Relaxed structures: Fd-3m C(111) on C2/c MgGeO3(110)

6 cells of C(111) on 1 of MgGeO3(110), with [01-1] along [001]; the film is strained by +4.2% and −3.1% in the plane and +0.1% along its normal. The learned potential PET-MAD placed the film on the substrate, for up to three pairs of terminations. DFT then relaxed up to 6 Å on each side of the interface, with the rest of the substrate held and the rest of the film rigid, and the same atoms of each slab alone.

The strained slab of Fd-3m C(111) alone (C84H6), relaxed in r2SCAN+rVV10:
90
Lattice="5.1453 0 0 -0.8669 6.4606 0 0 0 28" pbc="T T F"
C 4.378 2.889 6.844
C 0.413 0.776 6.91
C 0.442 2.22 6.854
C 4.414 4.33 6.89
C 1.551 0.038 7.059
C 3.277 5.066 7.052
C 4.303 0.065 7.498
C 0.534 5.034 7.478
C 2.858 0.699 7.591
C 3.116 2.23 7.557
C 1.71 2.886 7.564
C 1.97 4.421 7.58
C 4.763 0.305 9.084
C 2.341 0.447 9.142
C 3.618 2.513 9.088
C 1.176 2.576 9.105
C 2.44 4.662 9.141
C 0.038 4.752 9.084
C 4.901 1.802 9.517
C 3.754 3.976 9.533
C 0.063 6.149 9.594
C 2.356 1.836 9.692
C 1.185 3.974 9.684
C 2.612 6.105 9.668
C -0.229 1.825 11.171
C 2.343 1.825 11.171
C 1.197 3.978 11.171
C 3.77 3.978 11.171
C 0.051 6.132 11.171
C 2.623 6.132 11.171
C 1.008 1.105 11.685
C 3.58 1.105 11.685
C -0.139 3.259 11.685
C 2.434 3.259 11.685
C 1.287 5.412 11.685
C 3.86 5.412 11.685
C 1.011 1.107 13.226
C 3.583 1.107 13.226
C -0.136 3.261 13.226
C 2.437 3.261 13.226
C 1.29 5.414 13.226
C 3.863 5.414 13.226
C 2.247 0.388 13.741
C 4.82 0.388 13.741
C 1.101 2.541 13.741
C 3.674 2.541 13.741
C -0.046 4.694 13.741
C 2.527 4.694 13.741
C 2.25 0.389 15.282
C 4.823 0.389 15.282
C 1.104 2.543 15.282
C 3.676 2.543 15.282
C -0.043 4.696 15.282
C 2.53 4.696 15.282
C -0.232 1.823 15.797
C 2.341 1.823 15.797
C 1.194 3.977 15.797
C 3.767 3.977 15.797
C 0.048 6.13 15.797
C 2.62 6.13 15.797
C -0.224 1.827 17.331
C 2.349 1.827 17.331
C 1.203 3.98 17.331
C 3.775 3.98 17.331
C 0.056 6.134 17.331
C 2.629 6.134 17.331
C 1.016 1.108 17.844
C 3.588 1.108 17.844
C -0.131 3.261 17.844
C 2.442 3.261 17.844
C 1.295 5.415 17.844
C 3.868 5.415 17.844
C 1.023 1.111 19.385
C 3.596 1.111 19.385
C -0.124 3.265 19.385
C 2.449 3.265 19.385
C 1.303 5.418 19.385
C 3.875 5.418 19.385
C 2.267 0.395 19.869
C 4.84 0.395 19.869
C 1.121 2.548 19.869
C 3.693 2.548 19.869
C -0.026 4.702 19.869
C 2.547 4.702 19.869
H 2.273 0.398 20.969
H 4.846 0.398 20.969
H 1.126 2.551 20.969
H 3.699 2.551 20.969
H -0.02 4.705 20.969
H 2.553 4.705 20.969
